Relaxed structures: I41/amd TiO2(112) on P-4m2 Si3Ge(110) [diamond structure (100)]

1 cell of TiO2(112) on 1 of Si3Ge(110), with [1-10] along [1-10]; the film is strained by +2.2% and +0.7% in the plane and −1.6% along its normal. The learned potential PET-MAD placed the film on the substrate, for up to three pairs of terminations. DFT then relaxed up to 6 Å on each side of the interface, with the rest of the substrate held and the rest of the film rigid, and the same atoms of each slab alone.

The strained slab of I41/amd TiO2(112) alone (32 O and 16 Ti atoms), relaxed in r2SCAN+rVV10:
48
Lattice="5.4703 0 0 0 5.496 0 0 0 32" pbc="T T F"
O 1.271 2.639 7.061
O 2.42 5.387 7.061
Ti 2.303 1.412 8.035
Ti 1.389 4.16 8.034
O 1.105 0.573 9.036
O 2.587 3.321 9.037
O 3.9 1.219 9.25
O 5.262 3.967 9.249
Ti 5.178 0.133 10.278
Ti 3.987 2.881 10.274
O 5.286 1.897 11.225
O 3.877 4.644 11.226
O 2.57 2.557 11.616
O 1.121 5.304 11.616
Ti 1.185 1.544 12.556
Ti 2.512 4.29 12.557
O 2.54 0.53 13.513
O 1.15 3.276 13.515
O 5.273 1.235 13.898
O 3.884 3.98 13.901
Ti 3.92 0.223 14.851
Ti 5.248 2.969 14.853
O 3.885 1.955 15.81
O 5.276 4.705 15.808
O 1.149 2.659 16.196
O 2.537 5.41 16.193
Ti 2.512 1.648 17.148
Ti 1.185 4.397 17.146
O 1.15 0.634 18.105
O 2.54 3.384 18.103
O 3.884 1.337 18.491
O 5.273 4.089 18.488
Ti 5.248 0.327 19.443
Ti 3.92 3.076 19.441
O 5.308 2.055 20.379
O 3.853 4.801 20.38
O 2.554 2.713 20.77
O 1.134 5.46 20.775
Ti 1.27 1.717 21.718
Ti 2.426 4.463 21.717
O 2.541 0.649 22.732
O 1.151 3.396 22.731
O 5.343 1.294 22.972
O 3.817 4.04 22.974
Ti 4.137 0.436 23.948
Ti 5.024 3.183 23.951
O 3.99 1.954 24.932
O 5.172 4.704 24.929
